Relaxed structures: Fd-3m Si(100) on I4/mmm Sr4P2O(001)

8 cells of Si(100) on 5 of Sr4P2O(001), with [010] along [2-10]; the film is strained by −1.3% and −1.3% in the plane and +1.1% along its normal. The learned potential PET-MAD placed the film on the substrate, for up to three pairs of terminations. DFT then relaxed up to 6 Å on each side of the interface, with the rest of the substrate held and the rest of the film rigid, and the same atoms of each slab alone.

The interface (H16O15P30Si136Sr60), relaxed in r2SCAN+rVV10:
257
Lattice="4.796 9.592 0 -9.592 4.796 0 0 0 60.48" pbc="T T F"
Sr 0.003 0.01 6.942
Sr -4.793 4.806 6.942
Sr 0.003 4.806 6.942
Sr -4.793 9.601 6.942
Sr 0.003 9.601 6.942
P -2.405 2.393 7.509
P -7.2 7.189 7.509
P -2.404 7.189 7.509
P 2.391 7.189 7.509
P -2.405 11.985 7.509
O -4.797 4.795 9.535
O -0.001 4.795 9.535
O -4.797 9.591 9.535
O -0.001 9.591 9.535
O 4.795 9.591 9.535
Sr -0.003 2.398 9.655
Sr -7.195 4.796 9.652
Sr -2.399 4.796 9.652
Sr 2.397 4.796 9.652
Sr -4.799 7.194 9.655
Sr -0.003 7.194 9.655
Sr -2.399 9.592 9.652
Sr 2.397 9.592 9.652
Sr -4.799 11.99 9.655
Sr -0.003 11.99 9.655
P -2.398 2.398 11.863
P -7.194 7.194 11.863
P -2.398 7.194 11.863
P 2.398 7.194 11.863
P -2.398 11.99 11.863
Sr 0 0 12.499
Sr -4.796 4.796 12.499
Sr 0 4.796 12.499
Sr -4.796 9.592 12.499
Sr 0 9.592 12.499
Sr -2.398 2.398 14.891
Sr -7.194 7.194 14.891
Sr -2.398 7.194 14.891
Sr 2.398 7.194 14.891
Sr -2.398 11.99 14.891
P 0 0 15.527
P -4.796 4.796 15.527
P 0 4.796 15.527
P -4.796 9.592 15.527
P 0 9.592 15.527
Sr -4.796 2.398 17.681
O -2.398 2.398 17.681
Sr 0 2.398 17.681
Sr -7.194 4.796 17.681
Sr -2.398 4.796 17.681
Sr 2.398 4.796 17.681
O -7.194 7.194 17.681
Sr -4.796 7.194 17.681
O -2.398 7.194 17.681
Sr 0 7.194 17.681
O 2.398 7.194 17.681
Sr -2.398 9.592 17.681
Sr 2.398 9.592 17.681
Sr -4.796 11.99 17.681
O -2.398 11.99 17.681
P 0 0 19.836
P -4.796 4.796 19.836
P 0 4.796 19.836
P -4.796 9.592 19.836
P 0 9.592 19.836
Sr -2.398 2.398 20.473
Sr -7.194 7.194 20.473
Sr -2.398 7.194 20.473
Sr 2.398 7.194 20.473
Sr -2.398 11.99 20.473
Sr 0 0 22.864
Sr -4.796 4.796 22.864
Sr 0 4.796 22.864
Sr -4.796 9.592 22.864
Sr 0 9.592 22.864
P -2.398 2.398 23.501
P -7.194 7.194 23.501
P -2.398 7.194 23.501
P 2.398 7.194 23.501
P -2.398 11.99 23.501
O -4.779 14.354 25.288
Sr 0.12 2.29 25.525
Sr 2.396 4.803 25.503
Sr -4.751 7.13 25.51
O -4.8 9.574 25.509
Sr -2.323 9.714 25.526
Sr -4.869 12.028 25.511
O -0.022 4.735 25.613
Sr -0.083 7.241 25.623
O 0.034 9.698 25.618
Sr 2.359 9.763 25.608
Sr -2.496 4.604 25.715
Sr -7.189 4.641 26.05
O -4.817 4.641 26.427
P -2.476 7.281 27.327
Sr -0.055 11.785 27.317
P -6.961 7.439 27.92
P -1.703 2.101 28.004
Sr 0.121 4.502 28.125
P 2.097 6.792 28.064
Sr -4.704 9.503 28.112
P -3.32 12.188 28.125
Sr -4.478 5.739 28.771
Sr 3.858 9.042 29.2
Sr -0.617 7.822 29.393
Si -6.905 8.167 30.107
Si -1.165 2.487 30.238
Si 2.136 5.877 30.192
Si -5.101 3.276 30.349
Si 0.349 10.551 30.334
Si -3.635 11.615 30.317
Si -1.721 4.819 30.46
Si -3.068 9.304 30.557
Si 1.031 2.283 31.402
Si -5.794 11.69 31.535
Si 0.109 5.733 31.648
Si -4.887 8.239 31.567
Si 2.266 10.714 31.654
Si -2.225 12.906 31.67
Si -3.603 4.461 31.775
Si -1.173 9.558 31.877
Si -7.807 5.236 32.818
Si -4.236 6.395 32.936
Si 3.054 8.794 32.856
Si 0.645 3.954 33.035
Si -0.548 7.594 32.99
Si -5.403 9.958 33.057
Si -2.965 2.789 33.208
Si -1.799 11.266 33.248
Si -6.032 5.806 34.325
Si -2.4 6.992 34.334
Si 1.264 8.203 34.338
Si -4.763 14.201 34.303
Si -1.137 3.416 34.444
Si -7.191 9.39 34.422
Si -3.628 10.577 34.449
Si 0.03 11.803 34.507
Si -0.583 1.605 35.766
Si -5.379 4.003 35.766
Si -1.782 5.202 35.766
Si 1.815 6.401 35.766
Si -6.578 7.6 35.766
Si -2.981 8.799 35.766
Si 0.616 9.998 35.766
Si -4.18 12.396 35.766
Si -3.58 4.602 37.139
Si 0.017 5.801 37.139
Si -8.376 7 37.139
Si -4.779 8.199 37.139
Si -1.182 9.398 37.139
Si 2.415 10.597 37.139
Si -5.978 11.796 37.139
Si -2.381 12.995 37.139
Si -2.981 2.804 38.513
Si 0.616 4.003 38.513
Si -7.777 5.202 38.513
Si -4.18 6.401 38.513
Si -0.583 7.6 38.513
Si 3.014 8.799 38.513
Si -5.379 9.998 38.513
Si -1.782 11.197 38.513
Si -1.182 3.403 39.886
Si -5.978 5.801 39.886
Si -2.381 7 39.886
Si 1.216 8.199 39.886
Si -7.177 9.398 39.886
Si -3.58 10.597 39.886
Si 0.017 11.796 39.886
Si -4.779 14.194 39.886
Si -0.583 1.605 41.26
Si -5.379 4.003 41.26
Si -1.782 5.202 41.26
Si 1.815 6.401 41.26
Si -6.578 7.6 41.26
Si -2.981 8.799 41.26
Si 0.616 9.998 41.26
Si -4.18 12.396 41.26
Si -3.58 4.602 42.633
Si 0.017 5.801 42.633
Si -8.376 7 42.633
Si -4.779 8.199 42.633
Si -1.182 9.398 42.633
Si 2.415 10.597 42.633
Si -5.978 11.796 42.633
Si -2.381 12.995 42.633
Si -2.981 2.804 44.006
Si 0.616 4.003 44.006
Si -7.777 5.202 44.006
Si -4.18 6.401 44.006
Si -0.583 7.6 44.006
Si 3.014 8.799 44.006
Si -5.379 9.998 44.006
Si -1.782 11.197 44.006
Si -1.182 3.403 45.38
Si -5.978 5.801 45.38
Si -2.381 7 45.38
Si 1.216 8.199 45.38
Si -7.177 9.398 45.38
Si -3.58 10.597 45.38
Si 0.017 11.796 45.38
Si -4.779 14.194 45.38
Si -0.583 1.605 46.753
Si -5.379 4.003 46.753
Si -1.782 5.202 46.753
Si 1.815 6.401 46.753
Si -6.578 7.6 46.753
Si -2.981 8.799 46.753
Si 0.616 9.998 46.753
Si -4.18 12.396 46.753
Si -3.58 4.605 48.121
Si 0.017 5.804 48.121
Si -8.376 7.003 48.121
Si -4.779 8.202 48.121
Si -1.182 9.401 48.121
Si 2.415 10.6 48.121
Si -5.978 11.799 48.121
Si -2.381 12.998 48.121
Si -2.951 2.817 49.492
Si 0.646 4.016 49.492
Si -7.747 5.215 49.492
Si -4.15 6.414 49.492
Si -0.553 7.613 49.492
Si 3.044 8.812 49.492
Si -5.349 10.011 49.492
Si -1.752 11.21 49.492
Si -1.151 3.42 50.861
Si -5.947 5.818 50.861
Si -2.35 7.017 50.861
Si 1.247 8.216 50.861
Si -7.146 9.415 50.861
Si -3.549 10.614 50.861
Si 0.048 11.813 50.861
Si -4.748 14.211 50.861
Si -0.866 1.517 52.166
Si -5.662 3.915 52.166
Si -2.065 5.114 52.166
Si 1.532 6.313 52.166
Si -6.861 7.512 52.166
Si -3.264 8.711 52.166
Si 0.333 9.91 52.166
Si -4.463 12.308 52.166
H -3.462 4.653 52.369
H 0.135 5.852 52.369
H -8.258 7.051 52.369
H -4.661 8.25 52.369
H -1.064 9.449 52.369
H 2.533 10.648 52.369
H -5.86 11.847 52.369
H -2.263 13.046 52.369
H -0.35 1.684 53.547
H -5.146 4.082 53.547
H -1.55 5.281 53.547
H 2.048 6.48 53.547
H -6.345 7.678 53.547
H -2.748 8.877 53.547
H 0.848 10.076 53.547
H -3.947 12.475 53.547

The strained slab of Fd-3m Si(100) alone (H16Si136), relaxed in r2SCAN+rVV10:
152
Lattice="4.796 9.592 0 -9.592 4.796 0 0 0 38.4" pbc="T T F"
Si -1.604 4.639 7.473
Si -6.777 8.155 7.475
Si 0.417 10.553 7.475
Si -4.003 11.832 7.473
Si -0.904 2.53 8.205
Si -5.078 3.07 8.205
Si 2.116 5.468 8.205
Si -3.302 9.723 8.204
Si -3.462 4.552 8.949
Si -4.918 8.241 8.949
Si 2.276 10.64 8.949
Si -5.861 11.746 8.949
Si -0.066 5.684 8.951
Si -8.314 7.109 8.951
Si -1.121 9.507 8.95
Si -2.464 12.877 8.951
Si -7.788 5.197 10.249
Si -4.19 6.396 10.248
Si -0.594 7.596 10.249
Si 3.002 8.795 10.248
Si -2.992 2.799 10.471
Si 0.604 3.998 10.472
Si -5.39 9.993 10.471
Si -1.794 11.191 10.472
Si -5.985 5.787 11.674
Si -2.395 7.004 11.674
Si 1.208 8.184 11.674
Si -4.794 14.197 11.674
Si -1.196 3.405 11.807
Si -7.186 9.385 11.807
Si -3.595 10.599 11.807
Si 0.008 11.783 11.807
Si -0.593 1.599 13.115
Si -5.389 3.997 13.115
Si -1.792 5.196 13.115
Si 1.805 6.395 13.115
Si -6.588 7.594 13.115
Si -2.991 8.793 13.115
Si 0.606 9.992 13.115
Si -4.19 12.39 13.115
Si -3.591 4.597 14.489
Si 0.006 5.796 14.489
Si -8.387 6.995 14.489
Si -4.79 8.194 14.489
Si -1.193 9.393 14.489
Si 2.404 10.592 14.489
Si -5.989 11.791 14.489
Si -2.392 12.99 14.489
Si -2.991 2.798 15.862
Si 0.606 3.997 15.862
Si -7.787 5.196 15.862
Si -4.19 6.395 15.862
Si -0.593 7.594 15.862
Si 3.004 8.793 15.862
Si -5.389 9.992 15.862
Si -1.792 11.191 15.862
Si -1.193 3.398 17.235
Si -5.989 5.796 17.235
Si -2.392 6.995 17.235
Si 1.205 8.194 17.235
Si -7.188 9.393 17.235
Si -3.591 10.592 17.235
Si 0.006 11.791 17.235
Si -4.79 14.188 17.235
Si -0.593 1.599 18.609
Si -5.389 3.997 18.609
Si -1.792 5.196 18.609
Si 1.805 6.395 18.609
Si -6.588 7.594 18.609
Si -2.991 8.793 18.609
Si 0.606 9.992 18.609
Si -4.19 12.39 18.609
Si -3.591 4.597 19.982
Si 0.006 5.796 19.982
Si -8.387 6.995 19.982
Si -4.79 8.194 19.982
Si -1.193 9.393 19.982
Si 2.404 10.592 19.982
Si -5.989 11.791 19.982
Si -2.392 12.99 19.982
Si -2.991 2.798 21.356
Si 0.606 3.997 21.356
Si -7.787 5.196 21.356
Si -4.19 6.395 21.356
Si -0.593 7.594 21.356
Si 3.004 8.793 21.356
Si -5.389 9.992 21.356
Si -1.792 11.191 21.356
Si -1.193 3.398 22.729
Si -5.989 5.796 22.729
Si -2.392 6.995 22.729
Si 1.205 8.194 22.729
Si -7.188 9.393 22.729
Si -3.591 10.592 22.729
Si 0.006 11.791 22.729
Si -4.79 14.188 22.729
Si -0.593 1.599 24.103
Si -5.389 3.997 24.103
Si -1.792 5.196 24.103
Si 1.805 6.395 24.103
Si -6.588 7.594 24.103
Si -2.991 8.793 24.103
Si 0.606 9.992 24.103
Si -4.19 12.39 24.103
Si -3.591 4.599 25.47
Si 0.006 5.798 25.47
Si -8.387 6.997 25.47
Si -4.79 8.196 25.47
Si -1.193 9.395 25.47
Si 2.404 10.594 25.47
Si -5.989 11.793 25.47
Si -2.392 12.992 25.47
Si -2.962 2.811 26.842
Si 0.635 4.01 26.842
Si -7.758 5.209 26.842
Si -4.161 6.408 26.842
Si -0.564 7.607 26.842
Si 3.033 8.806 26.842
Si -5.36 10.005 26.842
Si -1.763 11.204 26.842
Si -1.161 3.414 28.21
Si -5.957 5.812 28.21
Si -2.361 7.011 28.21
Si 1.236 8.21 28.21
Si -7.157 9.409 28.21
Si -3.559 10.608 28.21
Si 0.037 11.807 28.21
Si -4.758 14.205 28.21
Si -0.876 1.511 29.516
Si -5.673 3.909 29.516
Si -2.075 5.108 29.516
Si 1.522 6.307 29.516
Si -6.871 7.506 29.516
Si -3.274 8.705 29.516
Si 0.323 9.904 29.516
Si -4.473 12.302 29.516
H -3.472 4.647 29.718
H 0.125 5.846 29.718
H -8.268 7.045 29.718
H -4.671 8.245 29.718
H -1.074 9.443 29.718
H 2.523 10.642 29.718
H -5.87 11.841 29.718
H -2.273 13.04 29.718
H -0.361 1.678 30.897
H -5.157 4.076 30.897
H -1.56 5.275 30.897
H 2.037 6.474 30.897
H -6.356 7.673 30.897
H -2.759 8.872 30.897
H 0.838 10.071 30.897
H -3.958 12.469 30.897
